Relaxed structures from a DFT study of an O vacancy holding one H in amorphous InGaZnO4 (cooled at 3 K/ps)

They can include metastable forms and reference structures, such as a clean host or a free molecule. Learned potentials proposed many of the starting structures, and made any amorphous part.

A periodic cell (Ga24HIn24O95Zn24, charge -1), relaxed in r2SCAN:
168
Lattice="12.9457 0 0 0 12.9457 0 0 0 12.9457" pbc="T T T"
Zn 3.486 4.92 0.031
O 2.267 6.326 0.116
Zn 3.38 7.923 0.076
In 11.158 8.385 0.118
Zn 1.015 2.503 0.215
O 5.572 1.192 0.314
O 5.245 7.815 0.341
O 12.422 6.652 0.531
Ga 4.708 12.46 0.725
O 5.171 4.327 0.795
O 9.505 7.42 0.836
In 2.333 10.46 0.844
Ga 9.809 0.572 0.919
Ga 12.013 4.846 0.941
Zn 12.408 11.478 1.029
Zn 7.16 2.198 1.349
In 6.362 5.912 1.424
O 12.274 9.534 1.407
O 7.707 10.005 1.43
In 4.251 2.473 1.557
Ga 9.475 3.73 1.582
Zn 5.855 9.307 1.638
O 4.408 10.757 1.599
O 10.911 12.388 1.811
O 0.88 1.934 2.031
O 7.84 4.404 2
In 1.169 6.835 1.976
O 2.429 8.607 2.006
Ga 8.685 8.556 2.019
O 9.11 1.891 2.148
O 0.587 4.848 2.124
O 1.221 11.694 2.05
O 3.844 0.478 2.162
O 7.105 7.641 2.328
O 10.99 4.252 2.403
Zn 1.968 0.492 2.62
O 6.045 2.334 2.912
Ga 1.189 3.413 3.053
O 3.078 3.451 3.098
Ga 11.857 9.148 3.139
O 2.948 6.287 3.164
O 9.965 9.007 3.346
O 5.637 5.58 3.494
O 12.769 7.587 3.454
Ga 3.275 8.065 3.596
O 4.948 8.817 3.594
Zn 4.519 10.805 3.622
Zn 11.038 12.113 3.663
Ga 3.929 4.912 3.857
Ga 5.822 0.874 4.002
In 7.444 4.352 4.032
Zn 1.113 11.286 4.007
O 12.266 10.656 4.109
O 5.934 11.993 4.09
Zn 9.278 1.578 4.222
Zn 11.319 4.282 4.311
O 8.31 6.227 4.378
In 6.589 7.553 4.359
O 1.369 0.268 4.593
O 0.121 3.36 4.577
O 9.424 3.435 4.846
O 2.922 10.915 4.781
O 9.464 11.607 4.913
O 11.105 0.751 4.966
O 7.509 1.004 5.001
O 4.378 1.305 5.084
O 2.259 8.019 5.106
O 7.654 9.382 5.075
Ga 9.538 9.652 5.121
Zn 7.443 11.784 5.314
O 11.244 5.917 5.406
In 0.28 7.072 5.397
In 0.154 1.619 5.656
O 3.89 4.466 5.657
O 6.62 3.953 5.801
Ga 9.47 6.444 5.761
In 3.057 12.8 5.928
Ga 3.876 2.715 6.209
O 6.024 7.293 6.329
Ga 10.435 12.482 6.285
Zn 6.768 2.123 6.426
H 9.077 7.772 6.404
In 2.042 9.584 6.432
O 0.129 8.736 6.632
O 2.281 1.915 6.745
Ga 9.385 3.586 6.727
In 5.513 5.344 6.881
O 0.753 5.726 6.918
In 7.092 9.06 7.091
O 11.514 11.294 7.134
O 11.177 3.492 7.197
O 8.98 5.309 7.165
O 7.631 11.33 7.207
O 1.829 11.512 7.208
In 11.117 9.146 7.259
Zn 11.814 5.335 7.38
O 5.178 2.466 7.539
O 9.922 0.598 7.668
O 12.867 1.087 7.718
O 8.187 2.561 7.655
O 4.338 12.726 7.717
O 2.984 8.45 7.935
O 11.152 7.034 8.087
O 5.517 9.855 8.131
In 2.033 6.57 8.233
Zn 6.056 11.736 8.219
O 3.851 5.58 8.256
Zn 11.184 1.947 8.368
In 0.037 11.928 8.413
O 7.97 8.12 8.699
In 1.641 1.802 8.789
O 6.455 5.318 8.838
Zn 3.062 11.699 8.764
Ga 4.964 1.363 9.036
In 8.419 6.054 9.029
Ga 4.362 8.862 9.075
In 9.295 12.481 9.296
Ga 7.711 2.823 9.371
O 10.496 9.303 9.385
O 0.343 10.136 9.444
Ga 4.891 5.746 9.734
O 1.62 12.705 9.675
O 1.362 3.589 9.848
O 3.408 1.751 9.851
Ga 11.222 7.3 9.886
O 5.776 12.796 9.897
O 3.571 10.291 10.019
O 11.346 12.415 10.019
O 8.723 4.186 10.076
Ga 8.734 9.129 10.052
O 6.125 2.476 10.217
O 11.408 2.621 10.193
O 1.937 7.266 10.155
O 8.317 10.995 10.244
O 8.59 1.305 10.264
O 12.291 5.689 10.287
O 5.066 7.562 10.277
Zn 1.745 9.261 10.379
Ga 12.67 3.915 10.619
O 9.525 6.973 10.63
In 11.745 10.428 10.837
Zn 3.065 3.237 10.956
Zn 4.705 11.441 11.046
O 4.445 4.702 11.149
O 12.195 8.223 11.226
Zn 11.855 0.861 11.295
In 9.638 2.935 11.505
O 7.559 8.887 11.526
In 6.898 0.78 11.613
Ga 1.567 12.614 11.554
O 0.737 1.271 11.728
In 0.689 6.643 11.663
Ga 6.277 7.648 11.736
Zn 6.206 3.97 11.898
O 7.033 5.98 12.232
O 10.198 10.095 12.236
O 0.246 11.442 12.191
Zn 9.028 6.142 12.345
O 2.129 9.112 12.266
O 5.995 11.657 12.405
O 3.167 12.111 12.398
O 7.691 2.793 12.521
O 12.913 4.026 12.463
In 8.11 10.789 12.482
O 10.741 1.605 12.691
O 2.897 3.041 12.908
O 10.082 4.531 12.922
O 8.397 12.828 12.937

A periodic cell (Ga24HIn24O95Zn24, charge -1), relaxed in HSE06:
168
Lattice="12.9457 0 0 0 12.9457 0 0 0 12.9457" pbc="T T T"
Zn 3.49 4.919 0.012
O 2.258 6.322 0.111
Zn 3.369 7.918 0.091
In 11.162 8.39 0.114
Zn 1.023 2.505 0.221
O 5.561 1.19 0.292
O 5.242 7.833 0.332
O 12.431 6.652 0.534
Ga 4.695 12.465 0.708
O 5.171 4.336 0.798
O 9.516 7.431 0.82
Ga 9.798 0.564 0.918
In 2.351 10.461 0.854
Ga 12.017 4.851 0.951
Zn 12.401 11.462 1.033
Zn 7.156 2.176 1.35
In 6.376 5.894 1.434
O 12.254 9.524 1.413
O 7.709 9.98 1.407
In 4.248 2.47 1.548
Ga 9.471 3.724 1.584
Zn 5.852 9.307 1.628
O 4.402 10.767 1.596
O 10.909 12.398 1.814
O 0.881 1.949 2.04
O 7.846 4.401 2.035
In 1.175 6.828 1.981
Ga 8.688 8.544 2.013
O 2.433 8.595 2.004
O 1.222 11.677 2.046
O 3.808 0.487 2.112
O 9.108 1.89 2.144
O 0.579 4.857 2.147
O 7.117 7.619 2.327
O 10.984 4.258 2.399
Zn 1.946 0.487 2.608
O 6.016 2.3 2.886
Ga 1.195 3.419 3.061
O 3.082 3.464 3.086
Ga 11.852 9.138 3.142
O 2.953 6.287 3.181
O 9.963 9 3.343
O 5.648 5.58 3.497
O 12.786 7.592 3.46
Ga 3.281 8.063 3.594
O 4.952 8.818 3.582
Zn 4.52 10.809 3.624
Zn 11.027 12.103 3.667
Ga 3.941 4.909 3.856
Ga 5.827 0.873 4.011
Zn 1.112 11.286 4.005
In 7.477 4.401 4.061
O 12.264 10.651 4.097
O 5.945 11.998 4.063
Zn 9.274 1.594 4.226
Zn 11.333 4.299 4.307
O 8.328 6.258 4.402
In 6.598 7.565 4.351
O 1.363 0.264 4.597
O 0.121 3.341 4.579
O 2.925 10.926 4.791
O 9.429 3.447 4.862
O 9.465 11.6 4.924
O 11.096 0.741 4.982
O 7.505 1.018 4.996
O 4.368 1.287 5.077
O 2.267 8.046 5.099
O 7.668 9.356 5.076
Ga 9.545 9.644 5.123
Zn 7.442 11.769 5.292
O 11.258 5.934 5.408
In 0.295 7.105 5.401
In 0.146 1.602 5.643
O 3.912 4.445 5.652
O 6.636 3.986 5.81
Ga 9.492 6.462 5.785
In 3.044 12.8 5.932
Ga 3.887 2.697 6.207
O 6.015 7.295 6.304
Ga 10.428 12.474 6.301
Zn 6.796 2.153 6.424
In 2.054 9.59 6.436
H 9.079 7.776 6.45
O 0.138 8.769 6.612
O 2.288 1.91 6.742
Ga 9.405 3.605 6.74
In 5.502 5.364 6.871
O 0.777 5.766 6.909
In 7.085 9.056 7.084
O 11.187 3.504 7.213
O 9.014 5.324 7.189
O 7.583 11.292 7.169
O 11.512 11.297 7.153
O 1.817 11.51 7.205
In 11.131 9.149 7.259
Zn 11.841 5.349 7.368
O 5.192 2.435 7.523
O 9.922 0.579 7.692
O 12.873 1.086 7.701
O 8.212 2.572 7.661
O 4.323 12.712 7.707
O 2.981 8.455 7.936
O 11.214 7.059 8.087
O 5.519 9.824 8.141
In 2.04 6.588 8.238
Zn 6.032 11.712 8.204
O 3.849 5.6 8.252
Zn 11.195 1.95 8.366
In 0.037 11.928 8.415
O 7.973 8.118 8.685
In 1.641 1.801 8.77
O 6.442 5.341 8.819
Zn 3.043 11.703 8.763
Ga 4.968 1.349 9.025
In 8.398 6.049 9.032
Ga 4.354 8.858 9.085
In 9.331 12.5 9.346
Ga 7.716 2.802 9.374
O 10.493 9.299 9.387
O 0.339 10.156 9.463
Ga 4.888 5.748 9.729
O 1.605 12.718 9.674
O 3.408 1.754 9.813
O 1.342 3.552 9.858
Ga 11.22 7.293 9.885
O 5.772 12.786 9.885
Ga 8.725 9.144 10.024
O 3.568 10.292 10.011
O 11.359 12.418 10.033
O 8.69 4.178 10.09
O 6.128 2.453 10.204
O 11.393 2.628 10.203
O 1.917 7.273 10.153
O 8.336 11.006 10.24
O 8.583 1.3 10.281
O 12.301 5.683 10.308
O 5.063 7.558 10.284
Zn 1.742 9.27 10.393
Ga 12.664 3.908 10.637
O 9.527 6.937 10.606
In 11.736 10.427 10.836
Zn 3.067 3.213 10.949
Zn 4.699 11.448 11.043
O 4.448 4.691 11.133
O 12.183 8.216 11.23
Zn 11.858 0.878 11.31
In 9.621 2.939 11.512
O 7.56 8.891 11.499
In 6.888 0.771 11.613
Ga 1.549 12.598 11.553
In 0.681 6.652 11.665
Ga 6.278 7.656 11.742
O 0.737 1.252 11.759
Zn 6.205 3.969 11.906
O 7.03 5.993 12.25
O 10.204 10.099 12.237
O 0.224 11.44 12.187
Zn 9.03 6.143 12.338
O 2.143 9.133 12.278
O 5.992 11.658 12.401
O 3.156 12.102 12.385
O 7.683 2.789 12.527
O 12.893 4.011 12.48
In 8.115 10.781 12.475
O 10.707 1.6 12.684
O 2.903 3.045 12.902
O 10.063 4.521 12.926
O 8.388 12.815 12.936

A periodic cell (Ga24HIn24O95Zn24, charge +1), relaxed in r2SCAN:
168
Lattice="12.9457 0 0 0 12.9457 0 0 0 12.9457" pbc="T T T"
O 7.766 2.989 0.013
In 11.024 8.374 0.032
Zn 3.259 7.853 0.122
Zn 0.985 2.525 0.219
O 2.179 6.208 0.207
O 5.162 7.878 0.441
O 8.16 12.804 0.364
O 12.257 6.647 0.462
Ga 4.387 12.474 0.599
Ga 11.673 4.809 0.866
O 9.409 7.458 0.905
In 2.11 10.348 0.872
Ga 9.725 0.605 1.021
Zn 7.047 1.359 1.034
O 5.069 4.44 0.985
Zn 12.271 11.527 0.992
O 11.995 9.595 1.375
Zn 5.549 9.7 1.394
Ga 8.953 3.717 1.485
O 7.517 9.767 1.463
In 4.215 2.527 1.584
In 6.175 6.069 1.711
O 4.012 10.95 1.749
O 3.452 0.634 1.785
O 10.781 12.327 1.847
O 0.655 2.008 2.038
In 0.905 6.785 1.972
O 2.398 8.424 1.952
O 1.012 11.639 2.058
O 9.092 1.931 2.208
Ga 8.565 8.472 2.175
O 10.506 4.45 2.31
O 0.099 4.848 2.266
O 7.705 4.734 2.385
Zn 1.714 0.518 2.535
O 5.961 1.822 2.524
Ga 1.051 3.473 3.023
O 2.921 3.613 2.97
O 7.419 7.274 3.055
Ga 11.68 9.161 3.113
O 4.697 6.457 3.295
O 4.92 9.107 3.387
O 9.845 9.081 3.414
O 12.702 7.742 3.465
Ga 3.381 7.971 3.457
O 2.042 6.232 3.667
Zn 4.459 11.014 3.682
Zn 10.54 12.095 3.658
Ga 3.493 5.134 3.835
Zn 11.436 4.561 3.959
Zn 1.112 11.348 4.001
Ga 5.93 0.905 4.099
O 12.16 10.727 4.138
Zn 9.217 1.917 4.168
In 8.318 5.425 4.255
O 5.953 12.022 4.356
O 1.227 0.312 4.574
In 6.178 8.01 4.566
O 0.119 3.408 4.657
O 4.26 1.392 4.825
O 2.866 11.071 4.813
O 10.895 0.816 4.922
O 9.632 3.78 4.895
O 7.507 1.384 4.97
O 2.685 8.204 5.112
H 12.062 10.643 5.116
O 9.365 11.548 5.07
In 0.748 7.159 5.245
Ga 9.455 9.01 5.297
O 9.177 7.038 5.373
O 7.59 9.431 5.367
O 3.872 4.597 5.517
O 6.838 4.707 5.489
O 11.778 5.844 5.451
Zn 7.44 11.539 5.506
In 12.816 1.543 5.588
Ga 3.795 2.823 5.912
In 3.005 12.935 5.901
Zn 6.963 2.858 6.065
O 0.278 8.929 6.332
Ga 10.326 12.544 6.285
Zn 12.801 4.436 6.477
O 5.909 7.429 6.477
In 2.267 9.664 6.492
Ga 10.503 6.568 6.583
O 2.3 2.01 6.656
Ga 9.793 3.653 6.746
In 5.399 5.413 6.834
O 1.168 5.718 6.75
O 11.749 11.439 6.797
O 11.531 3.083 7.008
O 5.246 2.884 7.095
In 7.107 9.032 7.406
In 11.401 9.413 7.38
O 2.094 11.563 7.365
O 8.345 2.818 7.463
O 7.657 11.319 7.529
O 4.527 12.94 7.513
O 9.694 5.277 7.615
O 12.939 0.997 7.695
O 9.855 0.506 7.764
O 2.966 8.297 7.93
O 11.28 7.413 8.086
O 5.429 9.804 8.256
In 0.191 11.933 8.349
Ga 4.921 1.595 8.403
O 3.85 5.411 8.364
In 2.079 6.438 8.362
Zn 5.996 11.683 8.413
Zn 11.222 1.699 8.483
In 1.63 1.87 8.696
O 6.441 5.334 8.718
O 8.163 7.961 8.767
Zn 3.332 11.971 8.974
In 8.364 5.883 9.111
Ga 4.25 8.759 9.136
Ga 7.901 2.6 9.199
O 0.08 10.014 9.2
O 10.026 10.013 9.218
In 9.213 12.142 9.239
O 3.511 1.933 9.483
O 6.266 1.898 9.587
O 1.646 12.751 9.721
Ga 4.97 5.612 9.778
O 1.355 3.522 9.924
Ga 11.298 7.011 9.872
O 11.359 12.444 9.927
O 3.311 10.106 10.023
O 5.081 12.303 10.012
O 11.339 2.624 10.19
O 8.428 4.081 10.208
O 1.855 7.248 10.194
O 8.676 1.287 10.299
O 12.366 5.611 10.297
O 4.999 7.445 10.348
Ga 8.895 8.861 10.281
Zn 1.554 9.225 10.318
O 7.792 11.632 10.628
Ga 12.661 3.82 10.68
O 9.584 6.984 10.67
In 11.607 10.461 10.726
Zn 3.209 3.044 10.947
In 6.642 0.401 11.098
O 12.056 8.242 11.09
O 4.68 4.521 11.214
Zn 11.751 0.828 11.291
Zn 4.485 10.929 11.273
O 7.405 8.928 11.414
In 9.53 2.861 11.545
Ga 1.413 12.555 11.557
In 0.656 6.686 11.736
Ga 6.176 7.672 11.818
O 0.614 1.195 11.852
O 9.88 9.847 11.899
O 0.054 11.353 12.13
Zn 6.333 4.126 12.303
O 1.852 8.941 12.3
O 2.926 11.881 12.383
O 12.794 4.004 12.521
O 6.983 6.088 12.462
Zn 8.942 6.162 12.456
In 7.889 10.772 12.581
O 10.628 1.502 12.687
O 5.678 11.078 12.727
O 5.441 0.937 12.768
O 2.88 3.024 12.841
O 9.959 4.55 12.827
Zn 3.479 4.887 12.889

A periodic cell (Ga24HIn24O95Zn24, charge +1), relaxed in HSE06:
168
Lattice="12.9457 0 0 0 12.9457 0 0 0 12.9457" pbc="T T T"
O 7.764 2.998 0.023
In 11.031 8.373 0.025
Zn 3.254 7.849 0.13
Zn 0.992 2.522 0.21
O 2.171 6.21 0.193
O 5.16 7.88 0.44
O 8.181 12.771 0.424
O 12.271 6.648 0.463
Ga 4.396 12.481 0.586
Ga 11.68 4.81 0.863
O 9.423 7.461 0.893
In 2.151 10.354 0.887
Ga 9.734 0.605 1.04
Zn 7.048 1.346 1.016
O 5.067 4.447 0.994
Zn 12.283 11.512 0.996
O 11.963 9.591 1.378
Zn 5.558 9.702 1.387
O 7.53 9.755 1.45
Ga 8.959 3.719 1.488
In 4.203 2.539 1.601
O 3.446 0.65 1.745
In 6.176 6.064 1.723
O 4.032 10.967 1.754
O 10.825 12.362 1.865
O 0.676 2.019 2.038
In 0.913 6.78 1.974
O 2.401 8.419 1.957
O 1.031 11.624 2.059
O 9.102 1.941 2.212
Ga 8.57 8.46 2.163
O 10.522 4.443 2.3
O 0.11 4.852 2.27
O 7.721 4.748 2.394
Zn 1.716 0.514 2.521
O 5.939 1.794 2.503
Ga 1.053 3.476 3.027
O 2.922 3.627 2.98
O 7.41 7.279 3.047
Ga 11.677 9.149 3.11
O 4.697 6.456 3.298
O 4.912 9.104 3.4
O 9.848 9.051 3.413
O 12.713 7.742 3.459
Ga 3.376 7.968 3.465
O 2.052 6.246 3.672
Zn 4.462 11.012 3.697
Zn 10.569 12.107 3.67
Ga 3.494 5.142 3.848
Zn 11.436 4.565 3.956
Zn 1.111 11.358 4.005
Ga 5.926 0.906 4.095
O 12.165 10.706 4.143
Zn 9.205 1.93 4.169
In 8.302 5.413 4.271
O 5.962 12.027 4.356
O 1.222 0.319 4.578
In 6.186 8.024 4.554
O 0.123 3.397 4.661
O 4.257 1.388 4.829
O 2.865 11.087 4.827
O 10.904 0.817 4.947
O 9.631 3.791 4.902
O 7.488 1.418 4.957
O 2.652 8.234 5.101
H 12.068 10.604 5.114
O 9.371 11.569 5.065
In 0.743 7.18 5.245
Ga 9.455 8.971 5.287
O 11.779 5.849 5.449
O 9.182 7.012 5.363
O 7.604 9.411 5.371
O 3.88 4.591 5.521
O 6.831 4.711 5.503
Zn 7.453 11.521 5.494
In 12.812 1.539 5.59
Ga 3.799 2.818 5.917
In 2.991 12.941 5.905
Zn 6.962 2.864 6.093
O 0.264 8.936 6.339
Ga 10.324 12.538 6.296
Zn 12.815 4.445 6.46
O 5.916 7.432 6.45
In 2.245 9.673 6.495
Ga 10.508 6.565 6.583
O 2.309 2.006 6.669
Ga 9.804 3.661 6.749
In 5.398 5.434 6.83
O 1.153 5.758 6.762
O 11.734 11.429 6.822
O 11.537 3.093 7.016
O 5.237 2.872 7.099
In 7.113 9.026 7.405
In 11.369 9.406 7.359
O 2.072 11.565 7.36
O 8.366 2.82 7.469
O 7.651 11.297 7.52
O 4.506 12.933 7.506
O 9.691 5.283 7.612
O 12.94 0.99 7.689
O 9.85 0.487 7.779
O 2.969 8.319 7.923
O 11.274 7.415 8.089
O 5.436 9.784 8.244
In 2.092 6.473 8.349
Ga 4.906 1.583 8.397
O 3.857 5.451 8.358
Zn 5.973 11.671 8.366
In 0.18 11.926 8.354
Zn 11.222 1.696 8.48
In 1.628 1.852 8.698
O 6.439 5.359 8.71
O 8.161 7.958 8.763
Zn 3.314 11.964 8.971
In 8.364 5.883 9.102
Ga 4.252 8.765 9.135
Ga 7.903 2.6 9.198
O 0.083 10.03 9.226
O 10.021 10.009 9.216
In 9.224 12.129 9.252
O 3.505 1.923 9.479
O 6.272 1.876 9.551
O 1.632 12.75 9.723
Ga 4.974 5.629 9.774
O 1.336 3.484 9.928
Ga 11.302 7.005 9.87
O 11.344 12.436 9.939
O 3.317 10.107 10.015
O 5.089 12.295 9.986
O 11.327 2.621 10.195
O 8.423 4.084 10.2
O 1.83 7.251 10.185
O 8.658 1.3 10.312
O 12.362 5.603 10.308
Ga 8.898 8.853 10.28
Zn 1.558 9.233 10.336
O 5.002 7.455 10.351
O 7.814 11.653 10.648
Ga 12.649 3.811 10.683
O 9.583 6.976 10.653
In 11.6 10.458 10.722
Zn 3.21 3.047 10.938
In 6.632 0.396 11.057
O 12.054 8.228 11.096
O 4.677 4.533 11.203
Zn 11.738 0.832 11.301
Zn 4.485 10.95 11.265
O 7.411 8.928 11.411
In 9.512 2.863 11.551
Ga 1.401 12.541 11.559
In 0.65 6.677 11.729
Ga 6.178 7.681 11.827
O 0.603 1.172 11.872
O 9.887 9.833 11.887
O 0.035 11.352 12.121
Zn 6.329 4.143 12.317
O 1.879 8.973 12.313
O 2.925 11.884 12.382
O 12.788 3.997 12.521
O 6.981 6.1 12.478
Zn 8.944 6.162 12.451
In 7.888 10.778 12.583
O 5.469 0.908 12.735
O 10.596 1.501 12.68
O 5.678 11.064 12.724
O 2.893 3.027 12.84
O 9.956 4.546 12.828
Zn 3.479 4.886 12.886

A periodic cell (Ga24HIn24O95Zn24, charge +1), relaxed in r2SCAN:
168
Lattice="12.9457 0 0 0 12.9457 0 0 0 12.9457" pbc="T T T"
In 11.016 8.376 0.034
Zn 3.281 7.866 0.134
O 2.177 6.23 0.185
Zn 0.975 2.516 0.253
O 8.136 12.837 0.257
O 12.266 6.647 0.442
O 5.188 7.887 0.449
Ga 4.39 12.485 0.643
Ga 11.673 4.821 0.868
O 9.407 7.456 0.907
In 2.092 10.354 0.898
Ga 9.707 0.587 0.995
O 5.059 4.451 0.981
Zn 12.271 11.52 1.016
Zn 7.056 1.393 1.087
Ga 8.961 3.699 1.437
O 12.004 9.578 1.354
Zn 5.568 9.719 1.401
O 7.543 9.781 1.466
In 4.213 2.531 1.596
In 6.155 6.099 1.681
O 4.018 10.941 1.75
O 10.738 12.308 1.827
O 3.484 0.628 1.864
O 2.418 8.419 1.949
In 0.9 6.793 1.964
O 0.675 1.996 2.073
O 1.011 11.648 2.082
O 9.041 1.904 2.192
Ga 8.581 8.48 2.18
O 10.483 4.446 2.309
O 7.659 4.69 2.293
O 0.084 4.85 2.278
Zn 1.725 0.49 2.586
O 5.973 1.881 2.573
Ga 1.06 3.481 3.03
O 2.925 3.622 2.977
O 7.442 7.243 3.033
Ga 11.726 9.227 3.133
O 4.709 6.455 3.291
O 4.942 9.116 3.385
O 12.7 7.745 3.455
Ga 3.41 7.965 3.451
O 9.859 8.966 3.495
O 2.052 6.223 3.649
Zn 4.4 11.009 3.692
Zn 10.858 12.162 3.694
Ga 3.509 5.134 3.844
Zn 11.443 4.539 3.948
Ga 5.87 0.91 4.105
O 12.089 10.717 4.124
Zn 0.953 11.317 4.097
Zn 9.19 1.843 4.161
In 8.235 5.225 4.181
O 5.889 12.033 4.376
H 9.62 7.417 4.476
In 6.259 8.066 4.535
O 1.205 0.308 4.603
O 0.116 3.43 4.662
O 4.225 1.421 4.844
O 2.802 11.076 4.798
O 10.939 0.828 4.938
O 9.62 3.7 4.866
O 7.491 1.273 5.011
O 2.709 8.199 5.101
O 9.373 11.595 5.08
O 9.236 6.854 5.182
In 0.774 7.152 5.211
Ga 9.528 9.681 5.299
O 11.791 5.853 5.436
O 7.614 9.53 5.353
O 3.892 4.605 5.529
O 6.819 4.608 5.495
In 12.881 1.587 5.645
Zn 7.35 11.74 5.621
In 2.979 12.937 5.905
Ga 3.78 2.836 5.962
Zn 6.927 2.76 6.113
Ga 10.381 12.584 6.316
O 6.032 7.412 6.428
O 0.353 8.822 6.44
Zn 12.82 4.457 6.485
In 2.285 9.673 6.473
O 2.23 2.072 6.644
Ga 10.542 6.586 6.565
Ga 9.776 3.658 6.721
O 1.199 5.723 6.731
In 5.422 5.421 6.833
O 11.522 3.136 7.022
O 11.718 11.51 6.977
O 5.235 2.855 7.138
In 11.482 9.455 7.312
In 7.177 9.034 7.364
O 2.068 11.553 7.362
O 4.431 0.025 7.518
O 8.34 2.828 7.463
O 9.602 5.329 7.495
O 7.716 11.353 7.549
O 0 1.043 7.748
O 9.855 0.578 7.764
O 3.106 8.332 7.881
O 11.244 7.453 8.07
O 3.86 5.444 8.347
In 2.116 6.526 8.301
O 5.617 9.752 8.449
In 0.225 11.971 8.41
Ga 4.939 1.54 8.456
Zn 11.233 1.752 8.497
In 1.661 1.898 8.718
O 6.444 5.352 8.726
O 8.224 7.963 8.731
Zn 6.304 11.519 8.857
Zn 3.391 11.966 8.922
In 8.373 5.897 9.1
Ga 7.916 2.602 9.201
Ga 4.303 8.762 9.178
O 0.11 10.045 9.236
O 10.04 10.039 9.242
In 9.295 12.177 9.25
O 3.531 1.984 9.502
O 6.284 1.927 9.629
O 1.708 12.764 9.739
Ga 4.961 5.601 9.78
Ga 11.306 7.038 9.862
O 1.371 3.54 9.96
O 3.356 10.143 10.008
O 11.368 12.473 9.983
O 1.849 7.32 10.135
O 5.106 12.393 10.064
O 11.361 2.653 10.208
O 8.491 4.092 10.165
O 8.701 1.293 10.311
O 12.379 5.645 10.308
Ga 8.914 8.87 10.261
Zn 1.59 9.293 10.319
O 4.98 7.424 10.388
O 7.744 11.645 10.536
Ga 12.681 3.855 10.704
O 9.593 6.994 10.667
In 11.619 10.472 10.745
Zn 3.194 3.052 10.981
O 12.044 8.266 11.091
In 6.701 0.476 11.187
O 4.672 4.522 11.222
Zn 11.771 0.861 11.329
Zn 4.461 11.003 11.3
O 7.409 8.933 11.384
In 9.562 2.882 11.527
Ga 1.43 12.563 11.568
In 0.681 6.772 11.712
Ga 6.187 7.673 11.812
O 0.636 1.203 11.864
O 9.867 9.869 11.912
O 0.077 11.357 12.145
Zn 6.316 4.125 12.312
O 1.88 8.957 12.295
O 6.988 6.087 12.446
Zn 8.942 6.172 12.446
O 2.937 11.901 12.416
O 12.772 3.975 12.545
In 7.884 10.764 12.548
O 10.629 1.534 12.711
O 5.696 11.091 12.735
O 5.437 0.965 12.838
O 9.954 4.56 12.824
O 2.871 3.025 12.874
O 7.763 2.974 12.914
Zn 3.462 4.891 12.898
